Relaxed surfaces of Y2Ir2O7 (Fd-3m)

Miller indices refer to the conventional cell with roughly a = 10.2 Å. A slab's termination, or an adsorbate's site, needn't be the most stable one. Unless it was free, the lattice is the bulk crystal's, which may come from another functional.

A (111) slab (8 Ir, 28 O and 8 Y atoms, net moment 8 μB), relaxed in r2SCAN with the first 19 atoms held:
44
Lattice="7.1871 0 0 -3.5936 6.2242 0 0 0 25.5695" pbc="T T F"
O 1.797 0.723 11.028
O -0.272 4.306 11.028
O 3.865 4.306 11.028
Ir 0 0 11.54
Ir 3.594 0 11.54
Ir -1.797 3.112 11.54
Y 1.797 3.112 11.54
O -0.272 1.918 12.051
O 3.865 1.918 12.051
O 1.797 5.501 12.051
O -1.797 3.426 13.518
O -3.322 6.067 13.518
O -0.272 6.067 13.518
O 1.797 3.112 13.74
Y 0 2.075 14.474
Y 3.594 2.075 14.474
Ir -1.797 5.187 14.474
Y 1.797 5.187 14.474
O 5.39 1.037 15.207
O -0.281 1.913 7.697
O 3.875 1.913 7.697
O 1.797 5.511 7.697
O -1.797 5.187 7.932
Ir 5.39 1.037 8.508
Y 1.797 1 8.63
Y -0.032 4.168 8.63
Y 3.626 4.168 8.63
O 1.797 3.112 9.347
O 3.888 0.17 9.576
O 6.893 0.17 9.576
O 5.39 2.772 9.576
O 1.797 0.753 15.394
O -0.246 4.291 15.394
O 3.839 4.291 15.394
O 0.221 2.202 16.848
O 3.373 2.202 16.848
O 1.797 4.932 16.848
Ir 1.797 0.975 17.337
Ir -0.054 4.181 17.337
Ir 3.647 4.181 17.337
Y 5.39 1.037 17.363
O -1.797 3.458 17.874
O -3.294 6.051 17.874
O -0.3 6.051 17.874

A (110) slab (12 Ir, 42 O and 12 Y atoms, net moment 11.8 μB), relaxed in r2SCAN:
66
Lattice="7.1871 0 0 0 10.1641 0 0 0 26.6244" pbc="T T F"
O 3.747 8.903 7.812
O 7.034 8.903 7.812
Y 1.797 7.665 8.07
Ir 5.39 7.728 8.071
O 3.945 6.397 8.243
O 6.836 6.397 8.243
Y 0 0.04 9.717
Y 3.594 0.04 9.717
O 5.39 1.214 9.709
O 1.797 1.547 9.713
Ir 3.65 5.182 9.739
Ir 7.131 5.182 9.739
O 1.797 6.044 9.684
O 5.39 4.345 9.792
O 5.39 8.525 9.812
O 1.797 8.862 9.792
O 0.288 3.79 11.199
O 3.305 3.79 11.199
O 3.84 6.322 11.299
O 6.94 6.322 11.299
Ir 1.797 2.481 11.45
Y 5.39 2.541 11.391
Ir 5.39 7.572 11.535
Y 1.797 7.636 11.571
O 0.247 1.282 11.815
O 3.347 1.282 11.815
O 3.866 8.859 11.816
O 6.915 8.859 11.816
O 5.39 0.826 13.312
O 1.797 3.351 13.312
O 5.39 3.737 13.312
Y 0.028 4.94 13.312
Y 3.565 4.94 13.312
O 1.797 6.284 13.312
O 5.39 6.665 13.312
O 1.797 9.28 13.312
Ir 3.612 10.153 13.312
Ir 7.168 10.153 13.312
O 0.247 1.282 14.81
O 3.347 1.282 14.81
O 3.866 8.859 14.809
O 6.915 8.859 14.809
Y 1.797 7.636 15.053
Ir 5.39 7.572 15.089
Ir 1.797 2.481 15.175
Y 5.39 2.541 15.234
O 3.84 6.322 15.325
O 6.94 6.322 15.325
O 0.288 3.79 15.425
O 3.305 3.79 15.425
O 5.39 4.345 16.832
O 5.39 8.525 16.813
O 1.797 8.862 16.833
Y 0 0.04 16.907
Y 3.594 0.04 16.907
O 5.39 1.214 16.916
O 1.797 1.547 16.911
Ir 3.65 5.182 16.885
Ir 7.131 5.182 16.885
O 1.797 6.044 16.94
O 3.945 6.397 18.381
O 6.836 6.397 18.381
Y 1.797 7.665 18.555
Ir 5.39 7.728 18.553
O 3.747 8.903 18.812
O 7.034 8.903 18.812

A (331) slab (20 Ir, 70 O and 20 Y atoms, net moment 19.5 μB), relaxed in r2SCAN with the first 42 atoms held:
110
Lattice="7.1871 0 0 3.5936 15.664 0 0 0 26.7289" pbc="T T F"
O 1.797 6.633 11.324
Ir 3.594 5.771 11.527
Ir 7.187 5.771 11.527
Y 5.39 13.603 11.527
Ir 8.984 13.603 11.527
O 5.39 4.909 11.731
O 3.322 12.429 12.083
O 7.459 12.429 12.083
O 1.797 2.435 12.314
O 5.39 2.061 12.402
Y 3.594 0.824 12.693
Y 7.187 0.824 12.693
O 3.865 7.357 12.72
O 6.915 7.357 12.72
Ir 5.39 8.656 12.693
Y 8.984 8.656 12.693
O 3.865 9.955 12.666
O 6.915 9.955 12.666
O 5.39 15.252 12.985
O 8.984 14.878 13.073
O 3.322 4.884 13.303
O 7.459 4.884 13.303
O 5.39 12.404 13.656
Ir 1.797 3.71 13.859
Y 5.39 3.71 13.859
Ir 3.594 11.542 13.859
Ir 7.187 11.542 13.859
O 8.984 10.679 14.062
O 3.322 2.536 14.415
O 7.459 2.536 14.415
O 5.39 8.206 14.645
O 1.797 7.832 14.734
O 3.865 0.062 14.998
O 6.915 0.062 14.998
Y 3.594 6.595 15.025
Y 7.187 6.595 15.025
Y 5.39 14.427 15.025
Ir 8.984 14.427 15.025
O 3.322 13.128 15.052
O 7.459 13.128 15.052
O 5.39 5.359 15.317
O 1.797 4.985 15.405
O 1.797 6.147 7.743
O 5.39 6.547 7.687
O 3.261 14.135 7.993
O 7.52 14.135 7.993
O 3.408 11.648 8.109
O 7.372 11.648 8.109
Ir 8.984 12.797 8.149
Y 5.39 12.852 8.119
Y 3.559 4.948 8.247
Y 7.222 4.948 8.247
O 5.39 3.77 8.317
O 1.797 3.399 8.433
O 3.863 8.899 8.631
O 6.917 8.899 8.631
O 5.39 0.749 9.067
Y 1.797 7.786 9.129
Ir 5.39 7.807 9.088
Ir 7.245 15.595 9.237
Ir 10.723 15.595 9.237
O 5.39 14.734 9.397
O 3.865 6.638 9.763
O 6.915 6.638 9.763
O 8.984 12.298 10.021
O 5.39 11.965 10.05
Y 3.619 10.616 10.178
Y 7.162 10.616 10.178
Y 5.39 2.816 10.255
Ir 1.797 2.871 10.331
O 3.314 1.563 10.389
O 7.467 1.563 10.389
O 3.345 4.138 10.392
O 7.436 4.138 10.392
O 8.984 9.465 10.617
O 5.39 9.059 10.709
O 7.437 14.783 11.003
O 10.531 14.783 11.003
O 3.868 10.631 15.607
O 6.913 10.631 15.607
O 5.39 2.506 15.974
Ir 3.604 1.632 16.221
Ir 7.176 1.632 16.221
Ir 5.39 9.532 16.246
Y 8.984 9.533 16.261
O 1.797 0.773 16.458
O 3.86 8.329 16.733
O 6.92 8.329 16.733
O 8.984 13.887 16.903
O 5.39 13.645 17.033
O 3.391 5.712 17.228
O 7.39 5.712 17.228
Ir 1.797 4.437 17.279
Y 5.39 4.424 17.312
O 3.31 3.218 17.354
O 7.471 3.218 17.354
Y 3.609 12.307 17.389
Y 7.172 12.307 17.389
O 8.984 11.161 17.636
O 5.39 10.884 17.745
O 3.942 0.657 17.923
O 6.838 0.657 17.923
O 8.984 8.055 18.182
Ir 3.588 7.27 18.36
Ir 7.193 7.27 18.36
Ir 8.984 15.073 18.392
Y 5.39 15.219 18.407
O 5.39 6.454 18.618
O 3.414 14.014 18.953
O 7.367 14.014 18.953
